Relaxed structures from a DFT study of C on In's site at the P core of the 30° Shockley partial in InP (F-43m)

They can include metastable forms and reference structures, such as a clean host or a free molecule. Learned potentials proposed many of the starting structures, and made any amorphous part.

The defect in the dipole's cell (CIn287P288, net moment 1 μB), relaxed in r2SCAN:
576
Lattice="22.3452 -20.4671 0.9988 21.172 20.4671 -0.9253 0 0 16.707" pbc="T T T"
P 13.004 9.743 -0.412
In 27.559 7.223 -0.252
P 27.52 9.78 -0.252
In 15.427 10.61 -0.279
In 29.912 10.658 -0.335
P 15.46 13.175 -0.251
In 18.014 3.844 -0.151
P 17.907 6.391 -0.231
P 25.153 6.373 -0.194
In 20.326 7.231 -0.194
P 20.288 9.784 -0.206
In 22.702 10.628 -0.2
P 22.694 13.183 -0.158
In 17.882 14.036 -0.17
In 25.1 14.034 -0.19
In 25.233 3.818 -0.134
P 17.956 16.595 -0.075
P 25.114 16.586 -0.097
In 22.947 0.415 0.021
In 20.379 17.469 -0.049
In 28 -2.991 0.231
P 32.974 -3.756 0.367
In 11.171 -6.524 0.487
In 32.949 -6.339 0.481
P 11.18 -4.005 0.491
P 8.738 -7.267 0.629
In 6.329 -3.006 0.763
In 35.412 -2.933 0.848
P 6.368 -0.451 0.932
In 4.046 0.466 1.018
P 42.953 -0.438 1.109
In 40.56 0.431 1.171
P 4.423 2.999 1.246
P 35.618 -0.398 1.281
In 6.891 3.808 1.296
P 6.939 6.363 1.413
In 35.927 3.897 1.519
P 35.969 6.451 1.561
In 9.406 7.101 1.558
P 9.913 -0.676 1.696
P 33.524 3.131 1.691
In 31.151 7.298 1.707
P 31.134 9.845 1.736
In 11.796 10.644 1.654
P 11.92 2.946 1.758
In 14.338 3.835 1.85
P 14.255 6.383 1.759
P 28.77 6.387 1.831
In 16.679 7.23 1.848
P 16.657 9.785 1.822
In 26.312 10.622 1.844
In 12.177 0.433 1.937
In 28.835 3.825 1.889
P 21.53 6.371 1.902
In 23.942 7.219 1.894
P 23.904 9.775 1.885
In 19.077 10.633 1.881
P 19.089 13.191 1.921
P 26.298 13.176 1.884
In 21.503 14.045 1.94
P 31.268 -0.461 1.979
P 19.196 2.976 1.958
P 26.437 2.964 1.958
In 21.611 3.816 1.97
P 21.556 16.603 2.037
In 23.966 17.469 2.015
P 16.819 -0.408 2.065
P 24.175 -0.447 2.105
In 19.259 0.423 2.074
In 26.578 0.408 2.07
P 19.526 -17.474 2.3
In 21.936 -16.616 2.253
P 22.006 -14.056 2.338
In 24.425 -13.214 2.342
In 21.993 -6.391 2.335
P 21.925 -3.836 2.256
P 14.614 -3.721 2.287
In 17.044 -2.955 2.257
In 24.342 -2.999 2.265
In 33.51 0.662 2.332
In 17.198 -13.174 2.401
P 24.445 -10.654 2.371
P 17.196 -10.616 2.431
In 19.608 -9.782 2.375
In 26.87 -9.82 2.413
P 26.858 -7.26 2.381
P 19.578 -7.225 2.354
In 14.711 -6.306 2.406
P 29.235 -3.858 2.351
In 31.653 -2.961 2.392
P 31.748 -10.766 2.538
In 29.285 -6.418 2.454
In 9.95 -3.113 2.53
In 12.374 -9.791 2.569
P 12.345 -7.237 2.611
P 34.163 -7.244 2.594
In 7.525 -6.441 2.729
In 36.594 -6.41 2.825
P 7.545 -3.897 2.796
P 36.654 -3.848 2.918
In 7.811 0.408 2.868
In 39.099 -3.008 3.019
P 2.959 -0.438 3.126
P 39.365 -0.457 3.241
In 0.574 0.438 3.173
In 36.976 0.381 3.351
P 8.134 2.918 3.395
P 37.098 2.968 3.572
P 10.596 6.289 3.727
In 34.775 7.287 3.666
In 10.584 3.709 3.774
In 32.383 3.991 3.807
P 32.348 6.522 3.798
In 13.008 7.205 3.831
P 13.01 9.777 3.769
In 29.926 10.661 3.838
P 17.897 6.379 3.948
In 27.562 7.234 3.92
P 27.527 9.79 3.923
In 15.433 10.634 3.9
P 15.454 13.196 3.928
P 15.542 2.976 3.973
P 30.042 2.964 3.965
In 17.964 3.825 4.027
In 25.228 3.816 4.038
P 25.157 6.373 3.979
In 20.318 7.224 3.985
P 20.29 9.781 3.97
In 22.704 10.633 3.977
P 22.712 13.192 4.018
In 17.878 14.042 4.012
In 25.121 14.05 3.986
In 30.125 0.383 4.105
P 22.824 2.965 4.063
P 17.937 16.6 4.115
P 25.182 16.611 4.073
In 20.357 17.467 4.133
P 27.736 -0.466 4.192
P 20.528 -0.431 4.155
In 15.633 0.425 4.188
In 22.941 0.411 4.165
P 23.135 -17.471 4.337
In 25.561 -16.616 4.339
P 18.277 -3.816 4.341
In 20.69 -2.981 4.322
P 13.196 -0.402 4.265
In 18.316 -16.613 4.399
P 25.639 -14.059 4.432
In 20.796 -13.201 4.431
P 23.205 -7.244 4.432
In 18.356 -6.371 4.433
P 25.563 -3.856 4.373
In 27.986 -3.011 4.415
In 13.463 -2.942 4.441
P 18.384 -14.046 4.479
In 28.071 -13.226 4.494
P 28.1 -10.664 4.51
P 20.809 -10.639 4.463
In 23.228 -9.802 4.456
In 15.985 -9.747 4.516
P 15.938 -7.183 4.487
In 25.629 -6.412 4.458
P 32.989 -3.745 4.539
P 13.597 -10.633 4.624
In 30.538 -9.843 4.606
P 30.542 -7.261 4.556
In 11.109 -6.349 4.689
In 32.955 -6.331 4.652
P 11.062 -3.764 4.725
P 8.731 -7.255 4.807
In 6.426 -3.007 4.924
In 35.453 -2.972 5.017
P 6.72 -0.448 5.048
In 33.589 0.658 5.133
In 4.281 0.423 5.161
P 42.873 -0.44 5.303
In 40.486 0.436 5.376
P 4.444 2.98 5.419
P 35.835 -0.471 5.482
In 6.883 3.81 5.472
P 6.94 6.37 5.589
In 35.953 3.909 5.678
P 35.975 6.462 5.744
In 9.371 7.195 5.78
In 11.801 10.666 5.836
P 11.856 2.881 5.936
P 33.568 3.11 5.865
P 14.241 6.362 5.942
In 31.143 7.302 5.905
P 31.129 9.845 5.919
In 14.284 3.802 6.029
In 28.822 3.827 6.032
P 28.763 6.388 6.003
In 16.668 7.22 6.023
P 16.654 9.779 5.995
In 26.315 10.622 6.021
P 19.203 2.978 6.121
P 26.427 2.961 6.129
In 21.615 3.822 6.141
P 21.537 6.377 6.077
In 23.949 7.22 6.067
P 23.907 9.776 6.062
In 19.076 10.628 6.056
P 19.093 13.186 6.093
P 26.299 13.177 6.066
In 21.507 14.046 6.111
P 16.95 -0.426 6.239
P 31.471 -0.391 6.18
In 19.35 0.427 6.243
P 21.567 16.604 6.2
In 23.978 17.476 6.171
P 24.134 -0.451 6.276
In 26.532 0.405 6.259
In 21.926 -16.611 6.431
P 21.903 -3.833 6.427
In 17.085 -2.976 6.437
In 24.325 -3.001 6.439
P 19.513 -17.471 6.476
P 22.005 -14.052 6.513
In 24.424 -13.204 6.519
P 24.452 -10.646 6.546
P 19.562 -7.217 6.53
In 21.981 -6.389 6.51
P 14.685 -3.818 6.52
P 29.264 -3.841 6.524
In 17.198 -13.152 6.575
P 17.183 -10.589 6.61
In 19.601 -9.775 6.552
In 26.88 -9.813 6.594
P 26.871 -7.251 6.557
In 14.745 -6.375 6.603
In 29.302 -6.409 6.629
In 31.683 -2.919 6.567
In 12.128 0.396 6.555
P 31.737 -10.701 6.733
In 12.373 -9.812 6.711
P 12.356 -7.264 6.713
P 34.162 -7.227 6.774
In 7.527 -6.449 6.917
In 9.925 -3.09 6.949
In 36.594 -6.403 7.016
P 7.529 -3.903 7.015
P 36.642 -3.845 7.126
In 39.079 -2.989 7.208
P 2.996 -0.429 7.213
In 0.602 0.439 7.29
In 7.691 0.435 7.268
P 39.304 -0.436 7.464
In 36.912 0.459 7.604
P 8.095 2.958 7.59
P 9.955 -0.615 7.782
P 37.098 3.017 7.761
In 34.762 7.301 7.847
In 10.56 3.741 7.937
P 10.587 6.313 7.907
P 13.01 9.785 7.946
In 32.369 3.911 7.956
P 32.356 6.467 7.967
In 13.006 7.214 8.007
In 29.911 10.648 8.02
P 15.574 2.983 8.131
P 30.007 2.996 8.13
P 17.908 6.392 8.122
In 27.558 7.22 8.101
P 20.29 9.785 8.147
P 27.518 9.777 8.102
In 15.438 10.631 8.076
P 15.465 13.192 8.104
In 30.177 0.445 8.21
P 22.828 2.966 8.237
In 17.988 3.842 8.19
In 25.233 3.816 8.216
P 25.153 6.372 8.158
In 20.327 7.231 8.16
In 22.704 10.63 8.154
P 22.699 13.186 8.196
In 17.888 14.044 8.183
In 25.105 14.035 8.165
P 27.783 -0.448 8.332
P 17.957 16.602 8.277
P 25.126 16.59 8.252
In 20.379 17.473 8.303
P 20.539 -0.429 8.363
In 15.857 0.45 8.355
In 22.947 0.412 8.36
P 23.139 -17.472 8.506
In 25.565 -16.619 8.508
P 18.277 -3.818 8.547
P 25.573 -3.846 8.538
In 20.692 -2.981 8.511
In 18.326 -16.602 8.58
P 25.638 -14.062 8.605
P 18.389 -14.037 8.649
In 20.8 -13.196 8.607
P 20.815 -10.636 8.633
In 23.232 -9.797 8.63
P 23.211 -7.239 8.6
In 18.35 -6.374 8.622
In 25.634 -6.403 8.629
In 27.998 -2.995 8.578
P 13.515 -0.453 8.556
In 28.071 -13.236 8.676
P 28.098 -10.672 8.695
In 15.971 -9.746 8.714
P 30.535 -7.257 8.747
P 15.927 -7.179 8.72
P 32.974 -3.753 8.722
In 13.541 -3.009 8.655
P 13.57 -10.606 8.812
In 30.53 -9.834 8.814
In 32.951 -6.335 8.838
In 11.173 -6.555 8.852
P 11.226 -4.04 8.877
P 8.737 -7.278 8.986
In 6.345 -3.014 9.11
In 35.413 -2.93 9.202
P 6.396 -0.453 9.256
In 4.06 0.461 9.369
P 42.952 -0.436 9.464
In 40.559 0.433 9.525
P 35.617 -0.395 9.634
P 4.415 2.996 9.61
In 6.872 3.813 9.675
P 6.933 6.367 9.788
In 35.927 3.897 9.873
P 35.97 6.451 9.915
P 9.995 -0.625 10.034
P 33.524 3.131 10.045
In 9.382 7.142 10
In 11.797 10.652 10.022
P 11.933 2.932 10.057
P 14.26 6.388 10.111
In 31.153 7.301 10.062
P 31.136 9.849 10.094
In 14.343 3.839 10.191
In 28.837 3.828 10.242
P 28.772 6.39 10.184
In 16.684 7.235 10.199
In 23.951 7.227 10.247
P 16.659 9.79 10.175
P 23.911 9.783 10.24
In 19.079 10.636 10.234
In 26.319 10.631 10.198
P 26.307 13.186 10.239
P 31.264 -0.459 10.332
P 19.212 2.983 10.293
P 26.44 2.965 10.309
In 21.623 3.828 10.315
P 21.539 6.382 10.255
P 19.09 13.193 10.274
In 21.504 14.046 10.293
P 24.181 -0.445 10.448
In 26.583 0.409 10.416
P 21.556 16.604 10.387
In 23.966 17.469 10.363
P 16.974 -0.419 10.488
In 19.375 0.436 10.463
In 21.935 -16.614 10.607
P 21.929 -3.835 10.599
In 17.091 -2.969 10.647
In 24.346 -2.997 10.612
In 12.248 0.456 10.602
P 19.525 -17.471 10.65
P 22.005 -14.055 10.688
In 24.423 -13.212 10.697
P 24.445 -10.652 10.722
In 19.609 -9.784 10.725
P 26.856 -7.257 10.733
P 19.58 -7.227 10.701
In 21.995 -6.391 10.683
P 29.233 -3.855 10.704
In 31.651 -2.959 10.746
In 33.508 0.662 10.685
In 17.198 -13.173 10.75
P 17.196 -10.615 10.778
In 26.869 -9.818 10.772
In 29.283 -6.415 10.812
In 14.725 -6.319 10.83
P 14.662 -3.736 10.826
P 31.74 -10.737 10.929
In 12.375 -9.785 10.934
In 9.969 -3.092 10.866
P 12.347 -7.229 10.989
P 34.163 -7.238 10.954
In 7.535 -6.429 11.083
P 7.563 -3.88 11.149
In 36.595 -6.406 11.182
In 7.812 0.395 11.203
P 36.654 -3.845 11.273
In 39.099 -3.007 11.373
P 2.969 -0.44 11.473
In 0.581 0.437 11.524
P 39.365 -0.457 11.595
In 36.975 0.379 11.705
P 8.151 2.891 11.753
P 37.098 2.966 11.925
In 34.775 7.285 12.021
In 10.641 3.573 12.126
P 10.618 6.193 12.12
P 13.006 9.755 12.127
In 32.383 3.992 12.162
P 32.349 6.522 12.153
In 13.006 7.179 12.19
In 29.934 10.682 12.193
P 15.586 2.994 12.305
P 30.041 2.967 12.319
P 17.908 6.388 12.299
P 25.165 6.383 12.333
In 20.327 7.232 12.339
In 27.569 7.245 12.274
P 20.292 9.787 12.324
P 27.535 9.803 12.278
In 15.428 10.623 12.255
In 22.707 10.636 12.332
P 15.451 13.188 12.282
In 25.12 14.05 12.341
P 22.834 2.973 12.412
In 18.008 3.839 12.369
In 25.236 3.825 12.389
P 22.711 13.194 12.371
In 17.875 14.038 12.365
P 25.172 16.609 12.423
P 27.734 -0.46 12.546
P 20.596 -0.432 12.542
In 22.992 0.42 12.531
In 30.123 0.386 12.459
P 17.936 16.597 12.468
In 20.356 17.465 12.486
In 15.768 0.464 12.552
P 23.13 -17.472 12.693
In 25.555 -16.618 12.703
P 25.564 -3.852 12.723
P 18.326 -3.832 12.714
In 20.73 -2.984 12.685
In 18.316 -16.616 12.751
P 18.385 -14.05 12.827
P 25.631 -14.06 12.79
In 20.795 -13.202 12.784
P 20.81 -10.641 12.814
In 23.227 -9.8 12.808
P 23.207 -7.242 12.782
In 18.38 -6.386 12.796
In 25.629 -6.408 12.811
In 27.987 -3.005 12.767
In 28.061 -13.227 12.865
P 28.095 -10.664 12.872
In 15.997 -9.773 12.878
P 30.537 -7.254 12.921
P 15.969 -7.216 12.87
P 32.988 -3.744 12.895
In 13.431 -2.868 12.937
P 13.601 -10.636 12.983
In 30.529 -9.833 12.99
In 32.952 -6.331 13.013
P 13.268 -0.217 12.992
In 11.111 -6.291 13.051
P 11.029 -3.688 13.109
P 8.741 -7.23 13.166
In 6.413 -3.007 13.275
In 35.453 -2.973 13.373
P 6.725 -0.458 13.392
In 4.292 0.419 13.512
In 33.588 0.656 13.486
P 42.876 -0.442 13.653
In 40.488 0.433 13.728
P 35.835 -0.472 13.836
P 4.452 2.975 13.772
In 6.899 3.786 13.835
P 6.945 6.35 13.942
In 35.953 3.904 14.031
P 35.977 6.456 14.097
P 33.567 3.108 14.218
In 9.392 7.133 14.158
In 11.795 10.646 14.194
P 14.23 6.307 14.291
In 31.145 7.309 14.258
P 16.645 9.757 14.348
P 31.131 9.854 14.272
P 12.113 2.347 14.355
In 14.345 3.74 14.398
In 28.824 3.833 14.387
P 21.542 6.381 14.431
P 28.765 6.394 14.357
In 16.658 7.193 14.376
In 23.954 7.225 14.421
P 23.91 9.779 14.415
In 19.067 10.618 14.409
In 26.317 10.627 14.375
P 19.087 13.178 14.446
P 26.299 13.18 14.421
P 31.469 -0.39 14.534
C 12.757 0.617 14.548
P 19.218 2.985 14.476
P 26.429 2.967 14.485
In 21.63 3.828 14.494
In 21.502 14.041 14.465
In 23.975 17.474 14.525
P 17.009 -0.423 14.605
In 19.4 0.438 14.612
In 26.545 0.411 14.622
P 21.563 16.6 14.553
P 24.152 -0.447 14.65
P 19.51 -17.473 14.83
In 21.922 -16.613 14.786
P 21.926 -3.836 14.792
In 17.128 -2.971 14.79
In 24.341 -2.998 14.799
P 21.999 -14.054 14.867
In 17.204 -13.17 14.93
In 24.415 -13.203 14.875
P 24.446 -10.644 14.9
In 19.61 -9.784 14.909
P 19.581 -7.228 14.891
P 26.867 -7.247 14.911
In 21.995 -6.392 14.868
P 14.735 -3.836 14.884
P 29.261 -3.833 14.879
In 31.681 -2.917 14.921
P 17.197 -10.612 14.966
In 26.872 -9.809 14.95
In 14.755 -6.397 14.964
In 29.295 -6.399 14.987
P 31.741 -10.748 15.091
In 12.373 -9.8 15.061
P 12.356 -7.247 15.061
P 34.16 -7.243 15.129
In 7.525 -6.43 15.272
In 9.855 -2.943 15.329
In 36.59 -6.412 15.37
P 7.503 -3.891 15.37
P 36.641 -3.852 15.479
In 39.079 -2.994 15.562
P 2.997 -0.431 15.563
In 0.604 0.436 15.641
In 7.708 0.359 15.644
P 39.306 -0.44 15.817
P 8.112 2.899 15.928
In 36.914 0.456 15.958
P 37.098 3.014 16.115
P 10.001 -0.526 16.201
P 13.213 -0.187 16.192
P 10.624 6.114 16.208
In 34.762 7.298 16.197
In 10.645 3.445 16.258
In 32.369 3.911 16.309
P 32.356 6.466 16.318
In 12.985 7.163 16.351
P 15.605 2.999 16.509
P 30.006 2.998 16.484
In 30.181 0.447 16.567
In 15.696 0.454 16.588
P 22.825 2.968 16.597
P 20.539 -0.431 16.739
P 27.787 -0.444 16.695
In 13.424 -2.872 16.825
P 23.139 -17.474 16.858
In 18.327 -16.607 16.937
In 25.566 -16.621 16.858
P 18.293 -3.818 16.904
P 25.577 -3.845 16.9
In 20.704 -2.983 16.868
P 25.634 -14.063 16.954
P 18.389 -14.044 17.009
In 20.799 -13.199 16.965
In 28.068 -13.242 17.019
P 28.097 -10.675 17.042
P 20.816 -10.64 16.993
In 23.232 -9.798 16.988
P 23.214 -7.24 16.961
In 18.363 -6.375 16.975
In 25.636 -6.402 16.987
In 15.981 -9.77 17.063
P 30.534 -7.262 17.094
P 15.95 -7.209 17.059
P 13.573 -10.609 17.157
In 30.531 -9.841 17.154
